Relaxed surfaces of BaAl2H8 (P4/mnc)

Miller indices refer to the conventional cell with roughly a = 6.6 Å, c = 5.4 Å. A slab's termination, or an adsorbate's site, needn't be the most stable one. Unless it was free, the lattice is the bulk crystal's, which may come from another functional.

A (101) slab (12 Al, 6 Ba and 48 H atoms), relaxed in r2SCAN:
66
Lattice="6.8135 0 0 0 8.7515 0 0 0 27.9675" pbc="T T F"
H 1.26 2.384 7.648
H 2.147 6.76 7.648
H 5.305 1.974 7.758
H 4.915 6.349 7.758
H 3.167 4.368 8.049
H 0.239 8.743 8.049
Al 6.795 1.571 8.205
Al 3.425 5.946 8.205
H 5.55 4.004 9.378
H 4.671 8.379 9.378
Ba 3.312 2.376 9.639
Ba 0.095 6.752 9.639
H 0.166 1.872 9.861
H 3.24 6.247 9.861
H 1.124 4.16 10.059
H 2.283 8.536 10.059
Al 6.505 3.53 10.684
Al 3.715 7.906 10.684
H 4.203 0.673 11.428
H 5.355 2.615 11.428
H 6.017 5.049 11.428
H 4.865 6.991 11.428
H 2.094 1.473 12.21
H 1.313 5.848 12.21
H 0.594 3.506 12.29
H 2.812 7.881 12.29
Al 3.374 0.68 12.959
Al 0.033 5.056 12.959
H 4.209 2.168 13.447
H 6.011 6.544 13.447
H 5.658 4.168 13.741
H 4.562 8.544 13.741
Ba 0 1.589 13.984
Ba 3.407 5.965 13.984
H 2.252 3.386 14.227
H 1.155 7.762 14.227
H 2.604 1.01 14.52
H 0.803 5.386 14.52
Al 3.44 2.498 15.009
Al 6.781 6.874 15.009
H 4.001 4.048 15.678
H 6.219 8.424 15.678
H 4.719 1.706 15.757
H 5.501 6.081 15.757
H 1.459 0.563 16.539
H 2.61 2.505 16.539
H 1.948 4.939 16.539
H 0.797 6.881 16.539
Al 3.098 4.024 17.284
Al 0.308 8.4 17.284
H 4.531 3.394 17.908
H 5.69 7.77 17.908
H 6.647 1.307 18.107
H 3.573 5.682 18.107
Ba 3.502 0.802 18.328
Ba 6.719 5.178 18.328
H 2.143 3.55 18.59
H 1.264 7.926 18.59
Al 0.018 1.608 19.762
Al 3.388 5.983 19.762
H 6.574 3.186 19.919
H 3.646 7.562 19.919
H 1.509 1.205 20.209
H 1.898 5.58 20.209
H 5.554 0.794 20.319
H 4.667 5.17 20.319

A (100) slab (8 Al, 4 Ba and 32 H atoms), relaxed in r2SCAN:
44
Lattice="5.4923 0 0 0 6.8135 0 0 0 28.3744" pbc="T T F"
H 2.746 2.777 7.99
H 0 2.637 8.062
H 1.335 4.855 8.055
H 4.157 4.855 8.055
Al 1.383 3.43 8.903
Al 4.109 3.43 8.903
Ba 0 6.684 9.328
H 0 4.091 9.864
H 2.746 4.089 9.862
H 1.409 2.138 9.995
H 4.083 2.138 9.995
H 1.344 5.626 11.39
H 4.149 5.626 11.39
H 0 0.798 11.771
H 2.746 0.783 11.776
Ba 2.746 3.364 12.332
Al 1.375 6.786 12.592
Al 4.117 6.786 12.592
H 2.746 5.935 13.299
H 0 6.045 13.399
H 1.407 1.141 13.761
H 4.086 1.141 13.761
H 1.339 4.547 14.613
H 4.153 4.547 14.613
H 2.746 2.638 14.975
H 0 2.528 15.075
Al 1.371 3.38 15.782
Al 4.122 3.38 15.782
Ba 0 6.77 16.042
H 0 4.19 16.598
H 2.746 4.205 16.603
H 1.403 2.219 16.985
H 4.09 2.219 16.985
H 1.337 5.545 18.38
H 4.155 5.545 18.38
H 0 0.683 18.512
H 2.746 0.684 18.51
Ba 2.746 3.278 19.047
Al 1.363 0.023 19.472
Al 4.129 0.023 19.472
H 1.411 1.448 20.319
H 4.081 1.448 20.319
H 2.746 6.044 20.312
H 0 6.183 20.384

A (201) slab (16 Al, 8 Ba and 64 H atoms), relaxed in r2SCAN with the first 38 atoms held:
88
Lattice="6.8135 0 0 0 12.9262 0 0 0 29.3807" pbc="T T F"
H 1.177 1.067 12.243
H 2.23 7.531 12.243
Ba 0 5.743 12.519
H 4.584 3.956 12.796
H 5.636 10.419 12.796
Al 0 0.447 13.243
H 2.582 5.338 13.173
Al 3.407 6.91 13.243
H 0.77 11.772 13.22
H 5.989 2.02 13.313
H 4.176 8.512 13.266
H 1.177 3.401 13.69
H 2.23 9.864 13.69
Ba 3.407 1.614 13.967
H 4.584 6.29 14.243
H 5.636 12.753 14.243
H 0.825 1.208 14.621
Al 0 2.781 14.69
H 6.044 4.382 14.713
H 2.637 7.642 14.667
Al 3.407 9.244 14.69
H 4.231 10.816 14.76
H 1.177 5.735 15.138
H 2.23 12.198 15.138
Ba 0 10.411 15.414
H 5.636 2.16 15.691
H 4.584 8.623 15.691
H 0.77 3.513 16.115
Al 0 5.114 16.138
H 2.582 10.005 16.068
Al 3.407 11.577 16.138
H 4.176 0.253 16.161
H 5.989 6.687 16.208
H 2.23 1.605 16.585
H 1.177 8.068 16.585
Ba 3.407 6.281 16.862
H 5.636 4.494 17.138
H 4.584 10.957 17.138
H 2.795 0.145 8.028
H 5.477 0.251 8.663
H 6.091 3.126 8.663
H 4.015 10.843 8.707
Al 4.037 12.45 8.879
H 3.495 2.362 8.981
H 0.91 9.314 9.074
Al 4.837 2.899 9.684
Ba 1.157 1.286 9.804
H 5.01 8.542 9.753
Al 6.577 8.848 10.11
H 4.497 4.397 10.333
H 5.795 10.584 10.393
H 3.503 12.685 10.438
H 0.15 7.333 10.605
H 1.181 11.659 10.809
H 5.536 2.051 10.869
H 2.064 5.053 10.882
Ba 3.169 9.821 11.046
H 2.908 2.845 11.557
H 0.575 9.471 11.565
Al 6.695 11.117 11.735
Al 3.374 4.514 11.752
H 4.226 6.191 11.841
H 6.029 12.748 11.795
H 0.819 5.834 17.54
Al 3.288 0.908 17.646
Al 6.781 7.51 17.628
H 2.622 12.203 17.585
H 3.982 2.553 17.816
H 6.315 9.179 17.824
Ba 6.576 2.204 18.335
H 5.471 6.972 18.499
H 2.129 9.974 18.512
H 4.588 0.366 18.571
H 3.556 4.692 18.776
H 0.096 12.266 18.942
H 2.389 1.44 18.988
H 1.09 7.628 19.048
Al 3.171 3.177 19.271
H 1.603 3.482 19.627
Ba 4.564 10.739 19.577
Al 1.43 9.125 19.697
H 4.317 2.71 20.307
H 0.088 9.662 20.4
Al 0.63 12.501 20.502
H 0.608 1.181 20.674
H 2.684 8.898 20.717
H 2.07 11.774 20.718
H 6.201 11.879 21.353

A (112) slab (20 Al, 10 Ba and 80 H atoms), relaxed in r2SCAN with the first 34 atoms held:
110
Lattice="9.6358 0 0 0 11.0911 0 0 0 27.6906" pbc="T T F"
H 7.188 2.966 12.094
H 2.448 8.512 12.094
H 7.227 5.406 12.284
H 2.409 10.952 12.284
H 3.536 2.021 12.633
H 6.099 7.566 12.633
H 1.282 1.953 12.672
H 8.354 7.499 12.672
H 2.409 4.113 13.021
H 7.227 9.659 13.021
H 7.266 1.007 13.211
H 2.37 6.553 13.211
Al 2.409 2.667 13.845
H 5.562 2.667 13.845
Al 7.227 2.667 13.845
H 8.891 2.667 13.845
Ba 0 5.44 13.845
H 0.744 8.212 13.845
Al 2.409 8.212 13.845
H 4.074 8.212 13.845
Al 7.227 8.212 13.845
Ba 0 10.985 13.845
H 7.266 4.326 14.48
H 2.37 9.872 14.48
H 2.409 1.221 14.67
H 7.227 6.766 14.67
H 1.282 3.38 15.019
H 8.354 8.926 15.019
H 3.536 3.313 15.057
H 6.099 8.859 15.057
H 2.409 5.473 15.407
H 7.227 11.018 15.407
H 7.188 2.367 15.596
H 2.448 7.913 15.596
H 1.814 3.86 7.282
H 7.822 9.405 7.282
H 7.855 0.978 7.459
H 1.78 6.523 7.459
H 2.606 1.167 8.047
H 7.029 6.713 8.047
H 8.468 4.599 8.231
Al 2.203 5.144 8.208
H 1.168 10.145 8.231
Al 7.433 10.69 8.208
Ba 0.17 2.38 8.763
H 3.708 5.035 8.787
Ba 9.466 7.925 8.763
H 5.927 10.58 8.787
Al 7.191 5.387 8.951
Al 2.445 10.933 8.951
H 6.154 4.181 9.159
H 3.482 9.726 9.159
H 1.161 4.964 9.465
H 8.475 10.51 9.465
H 7.592 2.122 9.932
H 2.044 7.668 9.932
H 1.413 0.457 10.185
H 8.223 6.003 10.185
H 3.688 0.688 10.382
H 5.948 6.234 10.382
H 2.289 2.687 10.58
H 7.346 8.232 10.58
H 6.014 0.726 11.235
Ba 4.696 4.018 11.245
H 3.622 6.272 11.235
Ba 4.94 9.563 11.245
Al 2.463 1.262 11.445
Al 7.455 1.424 11.424
Al 7.172 6.807 11.445
Al 2.181 6.969 11.424
H 8.964 0.825 11.518
H 0.672 6.371 11.518
Al 2.463 4.072 16.245
H 8.964 4.508 16.173
Al 7.172 9.617 16.245
H 0.672 10.054 16.173
Al 7.455 3.91 16.267
Al 2.181 9.455 16.267
Ba 4.696 1.316 16.446
Ba 4.94 6.861 16.446
H 6.014 4.607 16.455
H 3.622 10.153 16.455
H 2.289 2.647 17.111
H 7.346 8.192 17.111
H 3.688 4.645 17.309
H 5.948 10.191 17.309
H 1.413 4.876 17.506
H 8.223 10.422 17.506
H 7.592 3.211 17.759
H 2.044 8.757 17.759
H 1.161 0.369 18.226
H 8.475 5.915 18.226
H 6.154 1.153 18.531
H 3.482 6.699 18.531
Al 2.445 5.492 18.74
Al 7.191 11.038 18.74
H 3.708 0.299 18.903
Ba 0.17 2.954 18.927
H 5.927 5.844 18.903
Ba 9.466 8.499 18.927
Al 2.203 0.19 19.483
H 8.468 0.734 19.46
Al 7.433 5.735 19.483
H 1.168 6.28 19.46
H 2.606 4.167 19.643
H 7.029 9.712 19.643
H 7.855 4.356 20.232
H 1.78 9.901 20.232
H 1.814 1.474 20.408
H 7.822 7.019 20.408
